Relaxed structures: I-42d ZnSnP2(110) on I-4 BAsO4(100)

2 cells of ZnSnP2(110) on 3 of BAsO4(100), with [1-10] along [011]; the film is strained by +4.6% and −3.4% in the plane and +0.2% along its normal. The learned potential PET-MAD placed the film on the substrate, for up to three pairs of terminations. DFT then relaxed up to 6 Å on each side of the interface, with the rest of the substrate held and the rest of the film rigid, and the same atoms of each slab alone.

The interface (27 As, 27 B, 108 O, 48 P, 24 Sn and 24 Zn atoms), relaxed in r2SCAN+rVV10:
258
Lattice="4.4472 6.8046 0 -8.8945 6.8046 0 0 0 57.6" pbc="T T F"
O -1.49 4.058 6.523
O -5.938 10.863 6.523
O -1.49 10.863 6.523
O -3.524 5.933 7.215
O 0.923 5.933 7.215
O -3.524 12.737 7.215
As -2.167 4.945 7.662
As 2.28 4.945 7.662
As -2.167 11.75 7.662
B -4.31 6.535 8.158
B 0.138 6.535 8.158
B -4.31 13.34 8.158
O -5.6 6.198 8.407
O -1.153 6.198 8.407
O 3.295 6.198 8.407
O -8.195 7.59 8.867
O -3.748 7.59 8.867
O 0.7 7.59 8.867
O -2.9 4.258 9.062
O 1.547 4.258 9.062
O -2.9 11.063 9.062
O -1.248 2.603 9.343
O -5.695 9.407 9.343
O -1.248 9.407 9.343
B -2.234 3.441 10.046
B 2.213 3.441 10.046
B -2.234 10.245 10.046
As -0.03 1.728 10.094
As -4.477 8.532 10.094
As -0.03 8.532 10.094
O -3.239 2.638 10.777
O 1.208 2.638 10.777
O -3.239 9.442 10.777
O -1.5 4.206 11.07
O -5.947 11.011 11.07
O -1.5 11.011 11.07
O -0.732 0.8 11.312
O -5.18 7.605 11.312
O -0.732 7.605 11.312
O -3.455 6.006 11.578
O 0.993 6.006 11.578
O -3.455 12.811 11.578
B 0 0 12.304
As -6.671 5.103 12.304
As -2.224 5.103 12.304
As 2.224 5.103 12.304
B -4.447 6.805 12.304
B 0 6.805 12.304
O -5.439 6.006 13.038
O -0.992 6.006 13.038
O 3.455 6.006 13.038
O -8.161 7.603 13.296
O -3.714 7.603 13.296
O 0.734 7.603 13.296
O -2.957 4.2 13.536
O 1.49 4.201 13.536
O -2.957 11.005 13.536
O -1.232 2.604 13.794
O -5.679 9.409 13.794
O -1.232 9.409 13.794
As 0 1.701 14.528
B -2.224 3.402 14.528
B 2.224 3.402 14.528
As -4.447 8.506 14.528
As 0 8.506 14.528
B -2.224 10.207 14.528
O -3.216 2.604 15.262
O 1.232 2.604 15.262
O -3.216 9.409 15.262
O -1.49 4.2 15.52
O -5.937 11.005 15.52
O -1.49 11.005 15.52
O -0.734 0.798 15.759
O -5.181 7.603 15.759
O -0.734 7.603 15.759
O -3.455 6.006 16.018
O 0.992 6.006 16.018
O -3.455 12.811 16.018
B 0 0 16.751
As -6.671 5.103 16.751
As -2.224 5.103 16.751
As 2.224 5.103 16.751
B -4.447 6.805 16.751
B 0 6.805 16.751
O -5.439 6.006 17.485
O -0.992 6.006 17.485
O 3.455 6.006 17.485
O -8.161 7.603 17.743
O -3.714 7.603 17.743
O 0.734 7.603 17.743
O -2.957 4.2 17.983
O 1.49 4.201 17.983
O -2.957 11.005 17.983
O -1.232 2.604 18.241
O -5.679 9.409 18.241
O -1.232 9.409 18.241
As 0 1.701 18.975
B -2.224 3.402 18.975
B 2.224 3.402 18.975
As -4.447 8.506 18.975
As 0 8.506 18.975
B -2.224 10.207 18.975
O -3.216 2.604 19.709
O 1.232 2.604 19.709
O -3.216 9.409 19.709
O -1.49 4.2 19.967
O -5.937 11.005 19.967
O -1.49 11.005 19.967
O -0.734 0.798 20.207
O -5.181 7.603 20.207
O -0.734 7.603 20.207
O -3.455 6.006 20.465
O 0.992 6.006 20.465
O -3.455 12.811 20.465
As -2.209 5.122 21.192
As 2.212 5.084 21.206
B -4.451 6.792 21.189
B 0.01 6.819 21.19
B 4.431 6.794 21.192
As -2.233 11.907 21.19
O -5.447 5.999 21.92
O -0.979 6.021 21.923
O 3.442 5.995 21.918
O 0.731 7.675 22.143
O -8.194 7.597 22.192
O -3.699 7.564 22.195
O 1.516 4.15 22.419
O -2.989 11.04 22.429
O -2.937 4.275 22.456
O -1.228 2.674 22.704
O -5.689 9.313 22.725
O -1.191 9.558 22.68
As -0.017 1.728 23.394
As -4.406 8.485 23.41
As 0.021 8.598 23.357
B -2.243 10.264 23.429
B -2.216 3.472 23.461
B -6.643 10.188 23.477
O -3.193 9.387 24.13
O 1.211 2.566 24.163
O -3.227 2.667 24.153
O -1.502 4.252 24.461
O -5.971 10.942 24.453
O -1.624 11.082 24.466
O -0.812 0.84 24.611
O -0.789 7.71 24.558
O -5.044 7.52 24.67
O 1.163 6.356 24.763
O -7.882 6.236 25.015
B -0.047 6.669 25.154
O -3.311 6.019 25.33
B 4.132 6.543 25.302
B -4.589 6.471 25.449
As 1.993 4.816 25.836
As -2.434 11.844 25.762
As -2.027 4.977 25.912
O 3.375 5.895 26.186
O -0.753 6.063 26.206
O -5.534 5.966 26.314
O -3.212 10.965 26.897
O -2.142 3.989 27.216
O -6.268 10.641 27.634
P -0.578 1.01 28.489
P -2.88 7.766 28.537
P -4.827 4.364 28.733
P 1.749 4.469 28.783
Sn -0.614 3.494 28.88
Sn -2.626 10.269 28.959
Zn 1.846 6.825 29.094
Zn -4.862 6.642 29.213
Sn -8.478 7.008 30.684
Sn -1.798 6.989 30.676
P -6.158 7.945 30.667
P 0.529 7.942 30.671
Zn -4.016 3.572 30.756
Zn -6.267 10.345 30.79
P -4.093 11.244 30.773
P -1.813 4.435 30.858
P -5.168 4.409 32.66
P 1.496 4.413 32.669
Zn -2.94 10.396 32.718
P -0.6 1.139 32.812
Zn -0.694 3.558 32.769
Sn -5.119 6.976 32.765
Sn 1.543 6.973 32.767
P -2.813 7.958 32.8
Sn -4.025 3.583 34.734
P -1.727 4.548 34.659
Zn -8.476 6.982 34.737
Zn -1.805 6.982 34.737
Sn -6.248 10.387 34.734
P -3.95 11.352 34.659
P -6.279 7.819 34.828
P 0.392 7.819 34.828
P -0.718 1.014 36.648
P -2.942 7.819 36.648
Sn -0.69 3.583 36.742
Zn -5.14 6.983 36.739
Zn 1.531 6.983 36.739
Sn -2.913 10.388 36.742
P -5.062 4.548 36.816
P 1.609 4.548 36.816
P -6.174 7.95 38.65
P 0.497 7.95 38.65
Zn -4.029 3.58 38.728
Sn -8.472 6.985 38.725
Sn -1.801 6.985 38.725
Zn -6.252 10.384 38.728
P -1.831 4.417 38.819
P -4.055 11.221 38.819
P -5.166 4.416 40.639
P 1.505 4.416 40.639
Zn -0.692 3.581 40.73
Sn -5.137 6.986 40.733
Sn 1.534 6.986 40.733
Zn -2.916 10.386 40.73
P -0.615 1.146 40.807
P -2.839 7.95 40.807
P -1.727 4.548 42.641
P -3.95 11.352 42.641
Sn -4.025 3.583 42.716
Zn -8.476 6.982 42.719
Zn -1.805 6.982 42.719
Sn -6.248 10.387 42.716
P -6.279 7.819 42.81
P 0.392 7.819 42.81
P -0.718 1.014 44.63
P -2.942 7.819 44.63
Sn -0.69 3.583 44.724
Zn -5.14 6.983 44.721
Zn 1.531 6.983 44.721
Sn -2.913 10.388 44.724
P -5.062 4.548 44.798
P 1.609 4.548 44.798
P -6.16 7.943 46.629
P 0.511 7.942 46.629
Zn -4.022 3.569 46.69
Sn -8.465 6.986 46.699
Sn -1.794 6.986 46.699
Zn -6.246 10.374 46.69
P -1.815 4.412 46.82
P -4.039 11.216 46.82
P -5.194 4.411 48.606
P 1.476 4.411 48.606
Sn -5.122 6.971 48.736
Sn 1.549 6.971 48.736
P -0.608 1.158 48.78
Zn -0.729 3.615 48.833
P -2.831 7.963 48.78
Zn -2.953 10.419 48.833
Sn -3.654 3.425 50.3
Zn -8.213 6.718 50.296
Zn -1.542 6.718 50.296
Sn -5.878 10.229 50.3
P -1.565 4.463 50.922
P -6.152 7.793 50.884
P 0.518 7.793 50.884
P -3.789 11.267 50.922

The strained slab of I-42d ZnSnP2(110) alone (48 P, 24 Sn and 24 Zn atoms), relaxed in r2SCAN+rVV10:
96
Lattice="4.4472 6.8046 0 -8.8945 6.8046 0 0 0 35.84" pbc="T T F"
P -4.955 4.587 6.724
P 1.715 4.587 6.724
P -0.665 1.09 6.76
P -2.889 7.894 6.759
Sn -0.374 3.535 7.352
Zn -4.928 6.833 7.379
Zn 1.743 6.833 7.379
Sn -2.598 10.34 7.352
Zn -4.151 3.714 8.826
Zn -6.374 10.518 8.826
Sn -8.521 7.081 8.905
Sn -1.85 7.081 8.905
P -6.226 8.08 8.869
P 0.445 8.08 8.87
P -1.937 4.521 9.032
P -4.16 11.325 9.032
P -5.23 4.529 10.827
P 1.441 4.529 10.827
P -0.661 1.25 11.012
Zn -0.763 3.674 10.961
Sn -5.195 7.096 10.956
Sn 1.476 7.096 10.956
P -2.885 8.054 11.012
Zn -2.986 10.479 10.961
Sn -4.094 3.699 12.926
P -1.796 4.664 12.851
Zn -8.545 7.098 12.929
Zn -1.874 7.098 12.929
Sn -6.318 10.504 12.926
P -4.02 11.469 12.851
P -6.348 7.935 13.02
P 0.323 7.935 13.02
P -0.788 1.13 14.84
P -3.011 7.935 14.84
Sn -0.759 3.7 14.934
Zn -5.209 7.099 14.931
Zn 1.462 7.099 14.931
Sn -2.983 10.504 14.934
P -5.132 4.664 15.008
P 1.539 4.664 15.008
P -6.243 8.066 16.842
P 0.427 8.066 16.842
Zn -4.098 3.696 16.92
Sn -8.541 7.101 16.917
Sn -1.871 7.101 16.917
Zn -6.322 10.501 16.92
P -1.901 4.533 17.011
P -4.125 11.337 17.011
P -5.235 4.532 18.831
P 1.436 4.533 18.831
Zn -0.762 3.697 18.922
Sn -5.206 7.102 18.925
Sn 1.465 7.102 18.925
Zn -2.986 10.502 18.922
P -0.684 1.262 18.999
P -2.908 8.066 18.999
P -1.796 4.664 20.833
P -4.02 11.469 20.833
Sn -4.094 3.699 20.908
Zn -8.545 7.098 20.91
Zn -1.874 7.098 20.91
Sn -6.318 10.504 20.908
P -6.348 7.935 21.002
P 0.323 7.935 21.002
P -0.788 1.13 22.822
P -3.011 7.935 22.822
Sn -0.759 3.7 22.916
Zn -5.209 7.099 22.913
Zn 1.462 7.099 22.913
Sn -2.983 10.504 22.916
P -5.132 4.664 22.99
P 1.539 4.664 22.99
P -6.229 8.059 24.821
P 0.442 8.059 24.821
Zn -4.091 3.686 24.882
Sn -8.534 7.102 24.891
Sn -1.863 7.102 24.891
Zn -6.315 10.49 24.882
P -1.885 4.528 25.012
P -4.109 11.333 25.012
P -5.264 4.527 26.799
P 1.407 4.527 26.799
Sn -5.191 7.087 26.928
Sn 1.48 7.087 26.928
P -0.677 1.275 26.972
Zn -0.799 3.731 27.025
P -2.901 8.079 26.972
Zn -3.022 10.535 27.025
Sn -3.724 3.541 28.492
Zn -8.283 6.834 28.488
Zn -1.612 6.834 28.488
Sn -5.947 10.345 28.492
P -1.635 4.579 29.114
P -6.222 7.909 29.076
P 0.449 7.909 29.076
P -3.858 11.383 29.114
